Relaxed structures: P4/mbm RbAlF4(001) on P63mc CdSe(11-20)

2 cells of RbAlF4(001) on 1 of CdSe(11-20), with [1-10] along [0001]; the film is strained by +4.5% and −1.8% in the plane and −0.6% along its normal. The learned potential PET-MAD placed the film on the substrate, for up to three pairs of terminations. DFT then relaxed up to 6 Å on each side of the interface, with the rest of the substrate held and the rest of the film rigid, and the same atoms of each slab alone.

The interface (12 Al, 22 Cd, 48 F, 12 Rb and 22 Se atoms), relaxed in r2SCAN+rVV10:
116
Lattice="7.0487 0 0 0 7.4971 0 0 0 56" pbc="T T F"
Se 0.739 2.359 7.028
Se 4.264 5.131 7.028
Cd 3.142 2.926 7.725
Cd 6.669 4.565 7.723
Cd 7.027 1.241 9.27
Cd 3.5 6.252 9.269
Se 4.348 1.275 9.364
Se 0.823 6.218 9.363
Se 0.837 2.482 11.477
Cd 3.493 2.511 11.544
Se 4.361 5.013 11.478
Cd 7.017 4.984 11.545
Se 4.394 1.25 13.665
Cd 7.047 1.25 13.665
Se 0.87 6.248 13.665
Cd 3.523 6.248 13.665
Se 0.87 2.499 15.829
Cd 3.523 2.499 15.829
Se 4.394 4.998 15.829
Cd 7.047 4.998 15.829
Se 4.394 1.25 17.993
Cd 7.047 1.25 17.993
Se 0.87 6.248 17.993
Cd 3.523 6.248 17.993
Se 0.87 2.499 20.157
Cd 3.523 2.499 20.157
Se 4.394 4.998 20.157
Cd 7.047 4.998 20.157
Se 4.394 1.25 22.322
Cd 7.047 1.25 22.322
Se 0.87 6.248 22.322
Cd 3.523 6.248 22.322
Se 0.835 2.487 24.502
Cd 3.495 2.508 24.456
Se 4.352 5.02 24.515
Cd 7.011 4.995 24.454
Cd 7.02 1.248 26.701
Se 4.336 1.273 26.652
Se 0.799 6.216 26.653
Cd 3.477 6.245 26.728
Cd 3.132 2.938 28.289
Cd 6.624 4.546 28.282
Se 0.723 2.347 28.955
Se 4.239 5.153 28.983
Rb 5.249 0.948 31.469
Rb 1.717 4.726 31.595
F 3.591 2.91 32.277
F 6.839 2.954 32.29
F 7.045 6.644 32.284
F 3.395 6.681 32.289
F 1.693 2.625 33.884
F 6.683 1.031 34.026
Al 3.462 2.897 34.034
Al 6.973 2.904 34.037
F 3.164 4.779 34.042
F 5.219 6.359 33.977
Al 3.457 6.657 34.041
Al 6.981 6.653 34.042
F 3.758 1.033 34.057
F 0.231 4.782 34.077
F 1.694 6.957 34.129
F 5.216 3.211 34.211
F 0.043 2.865 35.789
F 3.337 2.884 35.787
F 3.512 6.637 35.797
F 6.921 6.658 35.798
Rb 1.691 1.013 37.137
Rb 5.216 1.013 37.136
Rb 1.691 4.761 37.136
Rb 5.215 4.761 37.137
F 3.457 2.888 38.477
F 6.978 2.888 38.477
F 3.453 6.637 38.477
F 6.981 6.637 38.477
F 3.785 1.013 40.232
F 6.647 1.016 40.233
F 1.692 2.524 40.23
Al 3.455 2.888 40.233
Al 6.979 2.889 40.233
F 5.218 3.254 40.235
F 0.26 4.761 40.232
F 3.123 4.765 40.233
F 5.217 6.272 40.23
Al 3.455 6.637 40.233
Al 6.98 6.637 40.233
F 1.694 7.002 40.235
F 3.453 2.887 41.989
F 6.98 2.888 41.989
F 3.456 6.636 41.989
F 6.978 6.636 41.989
Rb 1.691 1.013 43.33
Rb 5.216 1.013 43.329
Rb 1.691 4.761 43.329
Rb 5.215 4.761 43.33
F 3.452 2.885 44.699
F 6.975 2.892 44.699
F 3.45 6.64 44.699
F 6.976 6.633 44.699
F 6.701 1.013 46.443
F 3.177 4.762 46.443
F 3.718 1.013 46.452
F 1.688 2.561 46.457
Al 3.45 2.888 46.456
Al 6.974 2.887 46.456
F 5.212 3.212 46.459
F 0.194 4.761 46.452
F 5.212 6.31 46.457
Al 3.45 6.635 46.456
Al 6.974 6.637 46.456
F 1.687 6.961 46.459
F 3.449 2.892 48.218
F 6.975 2.884 48.218
F 3.451 6.633 48.218
F 6.973 6.641 48.218
Rb 1.692 1.014 48.955
Rb 5.216 4.763 48.955

The strained slab of P4/mbm RbAlF4(001) alone (12 Al, 48 F and 12 Rb atoms), relaxed in r2SCAN+rVV10:
72
Lattice="7.0487 0 0 0 7.4971 0 0 0 30.72" pbc="T T F"
Rb 5.205 1.093 6.641
Rb 1.68 4.842 6.643
F 0.063 2.842 7.405
F 3.3 2.844 7.405
F 3.594 6.586 7.406
F 6.817 6.588 7.406
F 5.206 3.138 8.994
F 1.681 6.885 8.986
F 3.735 0.988 9.161
F 6.676 0.988 9.162
Al 3.439 2.866 9.155
Al 6.973 2.865 9.155
F 0.211 4.736 9.164
F 3.152 4.736 9.165
Al 3.449 6.614 9.155
Al 6.963 6.614 9.156
F 1.682 2.562 9.339
F 5.206 6.312 9.348
F 3.569 2.887 10.908
F 6.843 2.889 10.908
F 0.051 6.639 10.907
F 3.313 6.641 10.907
Rb 1.683 1.013 12.267
Rb 5.207 1.013 12.267
Rb 1.683 4.761 12.267
Rb 5.207 4.761 12.267
F 3.449 2.888 13.607
F 6.97 2.888 13.607
F 3.445 6.636 13.607
F 6.973 6.636 13.607
F 3.776 1.012 15.363
F 6.639 1.016 15.364
F 1.684 2.523 15.361
Al 3.447 2.888 15.363
Al 6.971 2.888 15.363
F 5.21 3.253 15.366
F 0.252 4.761 15.363
F 3.115 4.765 15.364
F 5.208 6.272 15.361
Al 3.447 6.637 15.363
Al 6.972 6.637 15.363
F 1.686 7.002 15.366
F 3.445 2.887 17.119
F 6.972 2.888 17.119
F 3.448 6.636 17.119
F 6.97 6.636 17.119
Rb 1.683 1.013 18.46
Rb 5.207 1.013 18.46
Rb 1.683 4.761 18.46
Rb 5.207 4.761 18.46
F 3.444 2.884 19.829
F 6.967 2.892 19.829
F 3.442 6.64 19.829
F 6.968 6.633 19.829
F 3.71 1.013 21.583
F 6.693 1.013 21.574
F 1.679 2.561 21.588
Al 3.442 2.888 21.587
Al 6.966 2.887 21.587
F 5.203 3.212 21.589
F 0.186 4.761 21.583
F 3.169 4.761 21.574
F 5.204 6.31 21.588
Al 3.441 6.635 21.587
Al 6.966 6.637 21.587
F 1.679 6.961 21.589
F 3.441 2.892 23.348
F 6.967 2.884 23.348
F 3.442 6.632 23.348
F 6.965 6.641 23.348
Rb 1.684 1.014 24.086
Rb 5.208 4.763 24.086
